Relaxed point defects in CdLi4Si2Te3Se4 (C2)

Each is one defect in a periodic cell, named by the atoms that it adds and removes. Nearby atoms may have rearranged, and its site needn't be the most stable one. Unless it was free, the lattice is the bulk crystal's, which may come from another functional.

Cd in place of one Se atom (Cd5Li16Se15Si8Te12, charge -2), loosely relaxed in r2SCAN+rVV10:
56
Lattice="1.2318 6.0975 -9.1083 1.2318 -6.0975 -9.1083 -12.9774 0 -0.0868" pbc="T T T"
Li -1.488 0.228 -16.71
Se -3.399 -1.319 -16.195
Cd 2.022 0.769 -16.029
Si -5.275 -0.196 -15.598
Se -6.946 -1.566 -15.037
Se -1.27 2.022 -14.975
Li -8.754 0.04 -14.796
Te -11.089 -1.157 -13.94
Te -4.778 1.366 -13.608
Li -0.343 0.425 -13.253
Li -6.848 3.349 -13.019
Li -6.732 -2.852 -12.89
Se -8.633 1.555 -12.796
Se -2.097 -1.24 -12.347
Si -10.4 2.778 -12.077
Si -10.619 -3.338 -11.886
Si -3.908 -0.104 -11.676
Se 0.756 1.643 -11.255
Se -5.757 -1.312 -11.111
Se 0.78 -4.755 -10.807
Li -7.916 0.073 -10.803
Li -1.099 3.303 -10.768
Li -1.011 -2.942 -10.68
Te -9.335 4.158 -10.275
Te -3.148 -4.565 -9.988
Te -9.745 -1.749 -9.883
Te -3.106 1.541 -9.927
Cd -11.739 0.061 -9.127
Cd -5.272 3.122 -9.11
Cd -10.534 -5.812 -9.016
Cd -5.22 -2.95 -9.043
Te -7.422 1.442 -8.389
Te -0.734 4.63 -8.406
Te -1.085 -1.443 -8.346
Te -7.318 -4.67 -8.243
Li -9.411 3.224 -7.706
Li -9.57 -3.124 -7.527
Li -2.847 0.379 -7.392
Se -11.331 1.789 -7.055
Se -4.822 -1.237 -7.03
Si -0.511 -3.202 -6.578
Si -6.709 -0.09 -6.533
Si -0.115 3.19 -6.447
Se -8.507 -1.292 -5.922
Se -1.859 1.958 -5.672
Li -10.327 0.348 -5.187
Li -3.87 3.345 -5.152
Li -4.262 -2.63 -5.062
Te 0.559 -1.702 -4.696
Te -5.938 1.452 -4.592
Li -1.276 0.336 -3.803
Se -3.281 -1.176 -3.348
Se -9.781 1.692 -3.167
Si -5.091 -0.056 -2.678
Se -6.879 -1.351 -2.128
Li -8.816 0.128 -1.589

Cd in place of one Se atom (Cd5Li16Se15Si8Te12, charge +1, atomic moments summing to 0.5 μB), loosely relaxed in r2SCAN+rVV10:
56
Lattice="1.2318 6.0975 -9.1083 1.2318 -6.0975 -9.1083 -12.9774 0 -0.0868" pbc="T T T"
Se -3.447 -1.217 -16.214
Cd -1.16 0.971 -16.046
Si -5.328 -0.014 -15.664
Se -7.077 -1.243 -15.009
Li -8.983 0.29 -14.38
Li -2.601 -2.608 -14.262
Te -11.091 -1.56 -13.746
Te -4.622 1.525 -13.694
Li -0.103 0.434 -13.152
Li -6.664 -2.671 -13.011
Li -6.653 3.385 -12.95
Se -1.997 -1.06 -12.381
Se -8.547 1.805 -12.436
Si -10.381 -3.112 -11.804
Si -10.373 2.951 -11.808
Si -3.856 0.03 -11.744
Se 0.768 -4.354 -11.214
Se -5.645 -1.247 -11.183
Se 0.766 1.702 -11.183
Li -7.69 0.175 -10.763
Li -1.105 -2.741 -10.71
Li -1.067 3.293 -10.631
Te -3.107 -4.494 -9.975
Te -9.645 -1.557 -9.977
Te -9.565 4.485 -9.98
Te -3.142 1.601 -9.877
Li -3.362 4.918 -9.413
Cd -11.566 -5.914 -9.225
Cd -5.247 -2.876 -9.077
Cd 1.115 0.003 -9.067
Cd -5.428 3.001 -8.954
Te -7.36 -4.558 -8.353
Te -7.545 1.406 -8.297
Te -0.953 -1.716 -8.164
Te -0.82 4.7 -8.207
Li -9.29 -2.78 -7.531
Li -2.79 0.21 -7.524
Li -9.405 3.275 -7.52
Se -11.15 -4.388 -7.114
Se -11.365 1.728 -7.126
Se -4.795 -1.242 -7.009
Si -6.669 -0.074 -6.463
Si -0.163 -3.41 -6.378
Si -0.161 2.99 -6.429
Se -8.449 -1.226 -5.759
Se -2.02 1.896 -5.836
Li -10.402 0.312 -5.229
Li -3.91 -2.668 -5.145
Te -5.897 1.55 -4.618
Te 0.576 -1.671 -4.537
Li -1.381 0.316 -3.985
Se -9.79 1.859 -3.357
Se -3.298 -1.172 -3.208
Si -5.139 0.039 -2.719
Se -6.872 -1.249 -1.995
Li -8.918 0.226 -1.662

Cd in place of one Se atom (Cd5Li16Se15Si8Te12, charge +3, atomic moments summing to 0.5 μB), loosely relaxed in r2SCAN+rVV10:
56
Lattice="1.2318 6.0975 -9.1083 1.2318 -6.0975 -9.1083 -12.9774 0 -0.0868" pbc="T T T"
Se -3.396 -1.346 -16.224
Si -5.331 -0.202 -15.709
Se -7.1 -1.42 -15.149
Cd -0.893 -0.625 -14.997
Se -0.968 2.024 -14.844
Li -8.967 -0.002 -14.386
Te -4.667 1.378 -13.784
Te -11.112 -1.584 -13.698
Li -6.591 -2.837 -13.176
Li -6.679 3.356 -13.107
Se -8.532 1.689 -12.68
Se -1.997 -1.287 -12.534
Li -0.923 1.062 -12.458
Si -3.872 -0.129 -11.881
Si -10.272 2.875 -11.912
Si -10.285 -3.115 -11.764
Se -5.697 -1.339 -11.354
Se -5.512 4.663 -11.265
Se 0.835 -4.323 -11.146
Se 0.87 1.836 -11.004
Li -7.654 0.206 -10.827
Li -1.129 -2.843 -10.712
Li -1.13 3.392 -10.555
Te -9.283 4.395 -10.168
Te -2.939 1.337 -10.058
Te -3.006 -4.627 -9.914
Te -9.527 -1.594 -9.928
Cd -5.152 -2.874 -9.299
Cd -5.037 3.039 -9.225
Cd -11.654 0.041 -9.131
Te -7.226 -4.72 -8.44
Te -7.176 1.443 -8.407
Te -0.873 -1.573 -8.31
Te -0.619 4.681 -8.17
Li -9.199 3.107 -7.762
Li -9.023 -2.897 -7.593
Li -2.833 0.182 -7.518
Li -4.08 -4.897 -7.414
Se -4.731 -1.395 -7.088
Se -11.11 1.662 -7.073
Si -6.544 -0.129 -6.561
Si -0.219 -3.105 -6.457
Si 0.091 2.915 -6.454
Se -1.848 1.877 -5.961
Se -8.387 -1.233 -5.916
Li -10.266 0.255 -5.189
Li -3.915 3.137 -5.226
Li -4.117 -2.541 -4.982
Te -12.306 -1.645 -4.657
Te -5.828 1.358 -4.578
Li -1.304 0.421 -3.997
Se -9.739 1.84 -3.348
Se -3.095 -1.16 -3.238
Si -4.976 -0.098 -2.63
Li -8.657 0.177 -1.812
Cd -12.736 -0.2 -0.581

Cd in place of one Se atom (Cd5Li16Se15Si8Te12, charge -1, atomic moments summing to 0.5 μB), loosely relaxed in r2SCAN+rVV10:
56
Lattice="1.2318 6.0975 -9.1083 1.2318 -6.0975 -9.1083 -12.9774 0 -0.0868" pbc="T T T"
Li -1.539 0.23 -16.655
Se -3.428 -1.324 -16.19
Cd 2.033 0.747 -16.093
Si -5.304 -0.197 -15.621
Se -6.981 -1.559 -15.06
Se -1.27 1.989 -14.9
Li -8.813 -0.017 -14.714
Te -11.101 -1.336 -13.864
Te -4.799 1.356 -13.624
Li -0.346 0.373 -13.199
Li -6.855 3.341 -13.018
Li -6.642 -2.797 -12.933
Se -8.652 1.551 -12.79
Se -2.113 -1.26 -12.361
Si -10.408 2.776 -12.062
Si -10.446 -3.165 -11.775
Si -3.914 -0.106 -11.694
Se 0.747 1.641 -11.241
Se -5.755 -1.312 -11.111
Se 0.869 -4.54 -10.94
Li -7.827 0.151 -10.806
Li -1.08 -2.9 -10.682
Li -1.111 3.299 -10.746
Te -9.315 4.194 -10.306
Te -3.128 -4.581 -9.951
Te -3.106 1.525 -9.942
Te -9.657 -1.662 -9.834
Cd -10.514 -5.778 -9.074
Cd -5.217 -2.955 -9.052
Cd 1.174 0.048 -9.055
Cd -5.261 3.125 -9.114
Te -7.41 1.452 -8.375
Te -0.771 4.635 -8.352
Te -7.344 -4.683 -8.289
Te -1.077 -1.514 -8.312
Li -9.417 3.22 -7.736
Li -9.516 -3.118 -7.471
Li -2.886 0.309 -7.44
Se -11.34 1.765 -7.095
Se -4.846 -1.283 -7.004
Si -0.522 -3.251 -6.511
Si -6.713 -0.096 -6.524
Si -0.149 3.101 -6.466
Se -8.531 -1.272 -5.902
Se -1.898 1.883 -5.725
Li -10.388 0.329 -5.223
Li -3.871 3.327 -5.171
Li -4.256 -2.638 -5.009
Te 0.541 -1.713 -4.677
Te -5.92 1.437 -4.584
Li -1.274 0.347 -3.824
Se -3.251 -1.164 -3.317
Se -9.785 1.808 -3.285
Si -5.075 -0.059 -2.659
Se -6.872 -1.351 -2.136
Li -8.799 0.187 -1.695

Cd in place of one Te atom (Cd5Li16Se16Si8Te11, charge +2), relaxed in r2SCAN+rVV10:
56
Lattice="1.2318 6.0975 -9.1083 1.2318 -6.0975 -9.1083 -12.9774 0 -0.0868" pbc="T T T"
Li -1.62 0.127 -16.574
Se -3.528 -1.441 -16.076
Si -5.386 -0.194 -15.583
Se -0.817 1.984 -15.097
Se -7.272 -1.268 -15.012
Li -9.139 0.44 -14.553
Te -11.101 -1.71 -13.874
Te -4.635 1.324 -13.605
Li -0.143 0.314 -13.326
Li -6.696 -2.785 -13.119
Li -6.649 3.259 -13.046
Se -8.599 1.774 -12.492
Se -1.922 -1.268 -12.412
Si -10.364 -3.196 -11.898
Si -10.375 3.004 -11.904
Si -3.809 -0.245 -11.741
Se 0.716 1.775 -11.432
Se 0.759 -4.347 -11.198
Se -5.62 -1.489 -11.211
Se -5.641 4.701 -11.213
Li -7.572 0.115 -10.86
Li -1.2 -2.899 -10.721
Li -1.23 3.179 -10.676
Te -9.566 -1.651 -10.064
Te -9.65 4.448 -9.972
Te -3.054 -4.705 -9.881
Te -2.936 1.183 -9.797
Cd -11.297 0.398 -9.575
Cd -11.741 -5.998 -9.209
Cd -5.104 3.147 -9.166
Cd -5.195 -3.073 -9.089
Te -7.213 1.37 -8.368
Te -7.324 -4.705 -8.296
Te -0.901 4.48 -8.314
Li -9.314 -2.92 -7.633
Cd -1.397 -0.662 -7.636
Li -9.245 3.091 -7.584
Se -11.468 -4.147 -7.264
Li -4.126 1.036 -7.29
Se -11.3 1.514 -7.198
Se -4.686 -1.41 -7.019
Si -0.28 -2.858 -6.576
Si -0.088 2.866 -6.6
Si -6.578 -0.226 -6.507
Se -1.882 1.556 -5.986
Se -8.387 -1.368 -5.905
Li -10.22 0.221 -5.277
Li -3.957 -2.822 -5.086
Li -3.796 3.239 -5.096
Te -12.317 -1.508 -4.659
Te -5.865 1.36 -4.579
Li -1.38 0.246 -3.86
Se -3.254 -1.299 -3.275
Se -9.774 1.728 -3.346
Si -5.047 -0.136 -2.633
Li -8.904 0.098 -1.608

Cd in place of one Te atom (Cd5Li16Se16Si8Te11, charge -2), loosely relaxed in r2SCAN+rVV10:
56
Lattice="1.2318 6.0975 -9.1083 1.2318 -6.0975 -9.1083 -12.9774 0 -0.0868" pbc="T T T"
Li -1.687 0.062 -16.805
Se -3.656 -1.389 -16.154
Si -5.413 -0.071 -15.594
Se -0.821 1.704 -15.185
Se -7.247 -1.177 -14.899
Li -9.133 0.453 -14.389
Te 1.834 -1.564 -13.71
Te -4.61 1.474 -13.685
Li -6.589 -2.758 -13.066
Li -0.214 0.401 -13.136
Li -6.694 3.307 -12.997
Se -2.064 -1.186 -12.421
Se -8.491 1.741 -12.36
Si -10.363 -3.05 -11.822
Si -3.887 -0.054 -11.758
Si -10.289 2.995 -11.737
Se 0.835 -4.324 -11.205
Se -5.63 -1.378 -11.16
Se 0.889 1.565 -11.16
Li -1.318 -3 -10.835
Li -1.001 3.144 -10.804
Li -7.592 0.134 -10.727
Te -3.141 -4.883 -10.134
Te -9.596 -1.551 -9.975
Te -3.216 1.613 -9.995
Te -9.631 4.344 -9.678
Cd -11.684 -6.038 -9.238
Cd -5.497 3.166 -9.207
Cd -5.012 -3.097 -9.101
Cd 1.123 -0.024 -9.087
Te -1.046 -1.653 -8.524
Te -0.854 4.499 -8.398
Te -7.326 -4.557 -8.279
Te -7.483 1.389 -8.291
Li -9.359 -2.899 -7.607
Li -2.859 0.183 -7.631
Li -9.403 3.088 -7.299
Se -11.333 -4.358 -7.222
Se -4.791 -1.351 -7.024
Se -11.447 1.544 -6.975
Si -0.225 -3.092 -6.587
Si -6.645 -0.136 -6.486
Si -0.197 2.994 -6.521
Se -2.125 1.97 -5.997
Se -8.475 -1.333 -5.872
Li -10.197 0.326 -5.16
Li -3.605 -2.631 -5.085
Li -4.048 3.343 -5.116
Te -5.944 1.326 -4.546
Cd 0.035 -2.01 -4.316
Li -1.355 0.757 -4.081
Se -2.31 -1.281 -3.466
Se -9.77 1.855 -3.277
Si -5.232 -0.59 -2.787
Se -7.372 -1.275 -2.007
Li -9.221 0.214 -1.441

Cd in place of one Te atom (Cd5Li16Se16Si8Te11, charge -4), loosely relaxed in r2SCAN+rVV10:
56
Lattice="1.2318 6.0975 -9.1083 1.2318 -6.0975 -9.1083 -12.9774 0 -0.0868" pbc="T T T"
Li -1.656 0.074 -16.854
Se -3.628 -1.354 -16.197
Si -5.399 -0.063 -15.605
Se -0.946 1.579 -15.097
Se -7.181 -1.246 -14.921
Li -9.108 0.332 -14.403
Te 1.797 -1.501 -13.654
Te -4.666 1.491 -13.676
Li -6.549 -2.772 -13.048
Li -0.312 0.377 -13.024
Li -6.888 3.371 -13.014
Se -2.169 -1.237 -12.404
Se -8.514 1.627 -12.376
Si -10.458 2.834 -11.945
Si -10.384 -3.007 -11.765
Si -3.95 -0.044 -11.744
Se 0.785 -4.261 -11.21
Se -5.705 -1.348 -11.127
Se 0.833 1.383 -11.041
Li -0.906 3.117 -10.877
Li -1.316 -2.934 -10.748
Li -7.726 0.089 -10.664
Te -3.141 -4.857 -10.158
Te -3.203 1.615 -9.999
Te -9.677 4.325 -9.906
Te -9.666 -1.598 -9.824
Cd -5.474 3.198 -9.265
Cd -5.057 -3.106 -9.093
Cd 1.02 -0.073 -8.867
Te -0.893 4.481 -8.432
Te -7.393 -4.559 -8.272
Te -1.085 -1.772 -8.345
Te -7.441 1.447 -8.326
Li -2.809 0.188 -7.583
Li -9.34 3.236 -7.501
Li -9.502 -2.95 -7.414
Se -11.408 -4.533 -7.194
Se -4.803 -1.337 -7.026
Se -11.33 1.775 -7.047
Si -6.666 -0.107 -6.501
Si -0.161 3.056 -6.519
Si -0.262 -3.238 -6.316
Se -8.573 -1.177 -5.873
Se -2.018 1.937 -5.919
Li -3.987 3.328 -5.192
Li -10.521 0.34 -5.093
Li -3.518 -2.59 -5.043
Te -5.887 1.35 -4.585
Cd 0.604 -1.542 -4.547
Li -0.893 0.617 -4.19
Se -2.076 -1.328 -3.518
Se -9.779 1.955 -3.291
Si -5.125 -0.587 -2.85
Se -7.321 -1.246 -2.061
Li -9.254 0.204 -1.545
Cd -12.925 0.027 -0.225

Cd in place of one Te atom (Cd5Li16Se16Si8Te11, charge +1, atomic moments summing to 0.5 μB), relaxed in r2SCAN+rVV10:
56
Lattice="1.2318 6.0975 -9.1083 1.2318 -6.0975 -9.1083 -12.9774 0 -0.0868" pbc="T T T"
Li -1.624 0.117 -16.615
Si -5.383 -0.183 -15.612
Se -7.243 -1.276 -14.993
Se -0.826 1.884 -15.038
Li -9.138 0.352 -14.427
Te 1.825 -1.725 -13.751
Te -4.64 1.342 -13.667
Li -0.19 0.278 -13.225
Li -6.68 -2.811 -13.112
Li -6.634 3.302 -13.09
Se -2.009 -1.299 -12.395
Se -8.535 1.79 -12.45
Si -10.389 -3.185 -11.847
Si -3.875 -0.205 -11.766
Si -10.335 2.976 -11.839
Se 0.755 1.764 -11.401
Se 0.721 -4.341 -11.16
Se -5.693 -1.443 -11.219
Li -7.653 0.118 -10.792
Li -1.191 3.188 -10.718
Li -1.138 -2.751 -10.575
Te -9.653 -1.609 -10.035
Te -9.627 4.494 -9.963
Te -3.057 -4.647 -9.892
Te -3.037 1.311 -9.919
Cd 1.197 0.123 -9.405
Cd -5.141 3.156 -9.229
Cd 1.222 -6.009 -9.091
Cd -5.231 -3.046 -9.116
Te -7.244 1.408 -8.371
Te -7.355 -4.693 -8.315
Te -0.907 4.447 -8.315
Cd -0.931 -0.74 -7.782
Li -9.346 -2.913 -7.614
Li -9.207 3.164 -7.61
Li -3.955 0.935 -7.371
Se -11.191 1.622 -7.259
Se -11.413 -4.282 -7.15
Se -4.737 -1.411 -7.029
Se -4.77 4.659 -7.014
Si -0.034 2.839 -6.604
Si -0.249 -2.994 -6.492
Si -6.6 -0.19 -6.528
Se -1.776 1.441 -6.055
Se -8.43 -1.3 -5.904
Li -10.299 0.28 -5.309
Li -3.664 3.211 -5.176
Li -3.918 -2.799 -5.106
Te -12.296 -1.568 -4.611
Te -5.824 1.401 -4.624
Li -1.348 0.237 -3.86
Se -3.262 -1.262 -3.278
Se -9.808 1.745 -3.35
Si -5.051 -0.08 -2.649
Se -6.895 -1.318 -2.143
Li -8.915 0.143 -1.631

Cd in place of one Te atom (Cd5Li16Se16Si8Te11, charge -1, atomic moments summing to 0.4 μB), relaxed in r2SCAN+rVV10:
56
Lattice="1.2318 6.0975 -9.1083 1.2318 -6.0975 -9.1083 -12.9774 0 -0.0868" pbc="T T T"
Li -1.627 0.081 -16.688
Si -5.422 -0.105 -15.629
Se -0.841 1.773 -15.086
Se -7.251 -1.209 -14.938
Li -9.124 0.415 -14.317
Te 1.84 -1.64 -13.663
Te -4.651 1.421 -13.705
Li -6.663 -2.748 -13.063
Li -0.166 0.406 -13.108
Li -6.676 3.287 -13.113
Se -2.06 -1.201 -12.477
Se -8.454 1.764 -12.323
Si -10.39 -3.155 -11.794
Si -3.886 -0.1 -11.78
Si -10.285 3.024 -11.784
Se 0.804 -4.443 -11.171
Se -5.672 -1.378 -11.197
Se 0.834 1.706 -11.18
Li -1.198 -2.933 -10.886
Li -7.658 0.094 -10.703
Li -1.138 3.178 -10.722
Te -3.094 -4.687 -9.977
Te -9.685 -1.583 -9.972
Te -3.169 1.484 -9.963
Te -9.507 4.396 -9.776
Cd 1.051 0.028 -9.152
Cd -5.352 3.085 -9.18
Cd -11.592 -6.066 -9.147
Cd -5.181 -3.007 -9.098
Te -1.049 -1.685 -8.511
Te -7.37 -4.615 -8.335
Te -7.449 1.428 -8.299
Te -0.846 4.498 -8.328
Li -9.39 -2.912 -7.593
Li -2.833 0.132 -7.578
Li -9.393 3.136 -7.395
Se -11.361 -4.376 -7.128
Se -11.381 1.601 -7.085
Se -4.86 4.723 -7.099
Se -4.839 -1.343 -7.013
Si -0.238 -3.062 -6.524
Si -6.698 -0.137 -6.496
Si -0.168 2.932 -6.49
Se -8.55 -1.265 -5.858
Se -2.044 1.837 -5.898
Li -3.848 -2.796 -5.195
Li -3.922 3.354 -5.219
Li -10.403 0.366 -5.15
Te -5.902 1.403 -4.588
Cd 0.523 -1.699 -4.518
Li -1.393 0.408 -3.998
Se -3.237 -1.255 -3.324
Se -9.763 1.814 -3.268
Si -5.095 -0.142 -2.681
Se -6.943 -1.363 -2.164
Li -8.947 0.112 -1.591

Cd in place of one Te atom (Cd5Li16Se16Si8Te11, charge -3, atomic moments summing to 0.4 μB), relaxed in r2SCAN+rVV10:
56
Lattice="1.2318 6.0975 -9.1083 1.2318 -6.0975 -9.1083 -12.9774 0 -0.0868" pbc="T T T"
Li -1.661 0.081 -16.826
Se -3.634 -1.368 -16.184
Si -5.402 -0.071 -15.597
Se -0.892 1.675 -15.148
Se -7.213 -1.213 -14.907
Li -9.128 0.39 -14.402
Te 1.814 -1.529 -13.683
Te -4.63 1.49 -13.684
Li -0.258 0.412 -13.093
Li -6.597 -2.766 -13.043
Li -6.769 3.33 -13.029
Se -2.111 -1.204 -12.427
Se -8.484 1.674 -12.368
Si -10.383 -3.031 -11.791
Si -3.918 -0.053 -11.758
Si -10.342 2.913 -11.826
Se 0.791 -4.283 -11.216
Se -5.666 -1.363 -11.137
Se 0.883 1.478 -11.109
Li -1.334 -2.968 -10.812
Li -0.942 3.124 -10.847
Li -7.662 0.098 -10.685
Te -3.156 -4.862 -10.14
Te -3.196 1.607 -10.001
Te -9.627 -1.588 -9.894
Te -9.643 4.338 -9.78
Cd -5.466 3.18 -9.239
Cd -5.042 -3.09 -9.077
Cd 1.079 -0.034 -8.986
Te -1.063 -1.702 -8.455
Te -0.875 4.488 -8.418
Te -7.363 -4.563 -8.275
Te -7.457 1.425 -8.311
Li -2.848 0.179 -7.601
Li -9.434 -2.942 -7.501
Li -9.371 3.146 -7.385
Se -11.388 -4.458 -7.223
Se -4.825 -1.341 -6.996
Se -11.389 1.654 -6.997
Si -0.243 -3.154 -6.473
Si -6.683 -0.107 -6.477
Si -0.184 3.022 -6.52
Se -8.556 -1.24 -5.866
Se -2.074 1.948 -5.949
Li -4.019 3.334 -5.163
Li -10.523 0.227 -5.056
Li -3.538 -2.564 -5.03
Te -5.936 1.355 -4.553
Cd 0.341 -1.752 -4.427
Li -1.003 0.66 -4.193
Se -2.137 -1.284 -3.467
Se -9.802 1.887 -3.305
Si -5.176 -0.576 -2.819
Se -7.332 -1.272 -2.045
Li -9.216 0.211 -1.502
Cd -12.927 0.035 -0.216

Cd in place of one Si atom (Cd5Li16Se16Si7Te12, charge -2), loosely relaxed in r2SCAN+rVV10:
56
Lattice="1.2318 6.0975 -9.1083 1.2318 -6.0975 -9.1083 -12.9774 0 -0.0868" pbc="T T T"
Li -1.59 0.072 -16.671
Si -5.374 -0.139 -15.648
Se -7.141 -1.346 -14.98
Se -1.146 1.65 -14.953
Li -9.015 0.206 -14.315
Te -4.771 1.39 -13.68
Te 1.824 -1.603 -13.648
Li -0.311 0.346 -13.119
Li -6.724 3.364 -13.13
Li -6.623 -2.751 -13.004
Se -2.166 -1.274 -12.453
Se -8.527 1.806 -12.431
Si -10.398 -3.132 -11.795
Si -3.937 -0.106 -11.764
Si -10.344 3.011 -11.836
Se 0.811 1.731 -11.254
Se 0.79 -4.39 -11.137
Se -5.72 -1.359 -11.12
Li -1.171 -2.83 -10.775
Li -7.707 0.157 -10.764
Li -1.143 3.224 -10.791
Te -3.059 -4.667 -9.968
Te -9.656 -1.558 -9.985
Te -3.197 1.561 -10.028
Te -9.527 4.425 -9.911
Cd 1.097 0.091 -9.159
Cd -5.353 3.163 -9.243
Cd -11.571 -6.023 -9.119
Cd -5.082 -2.986 -9.038
Te -1.029 -1.472 -8.526
Te -7.403 1.46 -8.367
Te -7.265 -4.622 -8.35
Te -0.819 4.475 -8.345
Li -9.301 -2.931 -7.631
Li -2.789 0.268 -7.633
Li -9.353 3.168 -7.525
Se -10.974 -4.595 -7.097
Se -11.29 1.661 -7.083
Se -4.806 4.705 -7.124
Se -4.743 -1.256 -7.028
Cd -0.198 -3.284 -6.55
Si -6.612 -0.073 -6.544
Si -0.115 2.94 -6.484
Se -8.435 -1.233 -5.946
Se -1.938 1.8 -5.824
Li -3.85 3.324 -5.264
Li -3.97 -2.807 -5.166
Li -10.333 0.278 -5.174
Te -5.881 1.472 -4.604
Te -12.27 -1.511 -4.525
Li -1.316 0.268 -3.909
Se -3.308 -1.228 -3.342
Se -9.776 1.849 -3.312
Si -5.104 -0.068 -2.687
Se -6.981 -1.266 -2.195
Li -8.967 0.195 -1.621

Cd in place of one Si atom (Cd5Li16Se16Si7Te12, charge -1, atomic moments summing to 0.6 μB), loosely relaxed in r2SCAN+rVV10:
56
Lattice="1.2318 6.0975 -9.1083 1.2318 -6.0975 -9.1083 -12.9774 0 -0.0868" pbc="T T T"
Li -1.619 0.042 -16.735
Si -5.361 -0.155 -15.634
Se -1.181 1.811 -15.165
Se -7.143 -1.344 -14.982
Li -9.009 0.204 -14.336
Te 1.846 -1.61 -13.658
Te -4.726 1.397 -13.676
Li -0.252 0.435 -13.282
Li -6.714 3.35 -13.125
Li -6.623 -2.756 -13.015
Se -2.065 -1.19 -12.462
Se -8.531 1.79 -12.454
Si -10.399 -3.124 -11.777
Si -3.897 -0.103 -11.763
Si -10.34 2.987 -11.841
Se 0.799 1.7 -11.301
Se 0.785 -4.378 -11.121
Se -5.679 -1.365 -11.145
Li -1.181 -2.858 -10.798
Li -7.698 0.142 -10.771
Li -1.114 3.225 -10.77
Te -3.066 -4.682 -9.989
Te -9.676 -1.55 -9.958
Te -3.132 1.519 -9.985
Te -9.536 4.412 -9.929
Cd 1.087 0.08 -9.163
Cd -5.319 3.132 -9.189
Cd -11.59 -6.055 -9.143
Cd -5.109 -3.002 -9.056
Te -1.159 -1.443 -8.529
Te -7.408 1.458 -8.369
Te -7.263 -4.657 -8.345
Te -0.829 4.465 -8.329
Li -9.256 -2.93 -7.609
Li -2.892 0.291 -7.506
Li -9.364 3.161 -7.536
Se -10.979 -4.585 -7.135
Se -11.308 1.637 -7.099
Se -4.785 4.681 -7.07
Se -4.801 -1.272 -7.033
Cd -0.103 -3.234 -6.501
Si -6.652 -0.072 -6.535
Si -0.116 2.93 -6.472
Se -8.466 -1.23 -5.917
Se -1.939 1.809 -5.784
Li -4.019 -2.734 -5.161
Li -10.327 0.307 -5.165
Li -3.846 3.315 -5.187
Te -5.886 1.45 -4.592
Te -12.28 -1.479 -4.498
Li -1.346 0.283 -3.877
Se -3.295 -1.248 -3.325
Se -9.777 1.859 -3.287
Si -5.111 -0.105 -2.691
Se -6.959 -1.328 -2.165
Li -8.945 0.163 -1.635

Si in place of one Se atom (Cd4Li16Se15Si9Te12, charge -2), loosely relaxed in r2SCAN+rVV10:
56
Lattice="1.2318 6.0975 -9.1083 1.2318 -6.0975 -9.1083 -12.9774 0 -0.0868" pbc="T T T"
Li -1.492 0.145 -16.678
Se -3.504 -1.318 -16.214
Si -5.355 -0.117 -15.659
Se -7.119 -1.327 -15.005
Se -0.876 1.872 -15.036
Li -8.93 0.228 -14.161
Te -11.051 -1.603 -13.832
Te -4.68 1.426 -13.711
Li -0.131 0.324 -13.254
Li -6.709 3.368 -13.153
Li -6.688 -2.791 -13.038
Se -2.057 -1.212 -12.438
Se -8.484 1.847 -12.308
Si -10.449 -3.196 -11.873
Si -3.887 -0.094 -11.78
Si -10.387 2.955 -11.811
Se 0.805 1.605 -11.263
Se 0.739 -4.417 -11.184
Se -5.694 -1.355 -11.202
Li -1.108 3.169 -10.838
Li -1.134 -2.816 -10.718
Li -7.694 0.123 -10.709
Te -3.09 -4.625 -9.97
Te -9.649 -1.631 -10.05
Te -3.139 1.516 -9.996
Te -9.769 4.526 -9.963
Cd -5.275 3.169 -9.197
Cd -5.178 -2.975 -9.089
Cd 1.141 -0.017 -9.131
Cd -11.734 -5.808 -8.873
Te -7.32 -4.628 -8.36
Te -7.395 1.514 -8.371
Te -0.923 4.387 -8.405
Te -0.962 -1.614 -8.286
Li -9.343 -2.902 -7.641
Li -2.781 0.235 -7.576
Li -9.403 3.242 -7.61
Se -4.787 -1.242 -7.072
Se -11.302 1.649 -7.138
Si -11.133 -4.481 -6.862
Si -0.037 -3.347 -6.51
Si -6.645 -0.04 -6.545
Si -0.134 2.933 -6.536
Se -8.452 -1.232 -5.968
Se -1.935 1.792 -5.802
Li -3.924 -2.728 -5.228
Li -10.433 0.202 -5.237
Li -3.82 3.348 -5.229
Te -5.879 1.477 -4.592
Te 0.543 -1.663 -4.528
Li -1.378 0.252 -3.914
Se -9.821 1.76 -3.371
Se -3.346 -1.239 -3.321
Si -5.139 -0.067 -2.667
Se -6.994 -1.287 -2.164
Li -9.044 0.137 -1.624

Si in place of one Se atom (Cd4Li16Se15Si9Te12, charge -1, atomic moments summing to 0.4 μB), relaxed in r2SCAN+rVV10:
56
Lattice="1.2318 6.0975 -9.1083 1.2318 -6.0975 -9.1083 -12.9774 0 -0.0868" pbc="T T T"
Li -1.514 0.154 -16.667
Se -3.492 -1.337 -16.196
Si -5.34 -0.134 -15.659
Se -7.127 -1.326 -15.027
Se -0.847 1.838 -14.974
Li -8.861 0.302 -14.27
Te -11.068 -1.572 -13.815
Te -4.671 1.419 -13.715
Li -0.186 0.28 -13.154
Li -6.665 -2.787 -13.068
Li -6.685 3.357 -13.116
Se -2.083 -1.246 -12.417
Se -8.508 1.824 -12.346
Si -10.419 -3.145 -11.854
Si -3.906 -0.105 -11.779
Si -10.39 2.947 -11.827
Se 0.738 -4.371 -11.261
Se -5.729 -1.346 -11.217
Se 0.8 1.622 -11.242
Li -1.134 3.168 -10.81
Li -1.165 -2.836 -10.707
Li -7.727 0.119 -10.7
Te -3.101 -4.629 -9.953
Te -9.656 -1.663 -9.954
Te -3.135 1.479 -9.99
Te -9.746 4.531 -10.001
Cd -5.246 3.15 -9.175
Cd -5.211 -2.968 -9.125
Cd 1.195 0.04 -9.101
Cd 1.192 -5.851 -8.971
Te -7.319 -4.67 -8.375
Te -7.381 1.495 -8.363
Te -0.916 4.415 -8.388
Te -0.938 -1.583 -8.29
Li -2.816 0.219 -7.559
Li -9.37 3.24 -7.637
Li -9.207 -2.952 -7.509
Se -4.798 -1.284 -7.068
Se -11.284 1.687 -7.116
Si -11.243 -4.492 -7.028
Si -0.134 -3.259 -6.523
Si -6.633 -0.055 -6.533
Si -0.134 2.949 -6.523
Se -8.452 -1.209 -5.904
Se -1.938 1.798 -5.829
Li -3.918 -2.737 -5.206
Li -10.42 0.245 -5.225
Li -3.823 3.331 -5.218
Te 0.55 -1.649 -4.552
Te -5.867 1.462 -4.591
Li -1.402 0.257 -3.949
Se -9.814 1.803 -3.361
Se -3.329 -1.243 -3.306
Si -5.13 -0.079 -2.658
Se -6.973 -1.308 -2.141
Li -9.009 0.135 -1.663
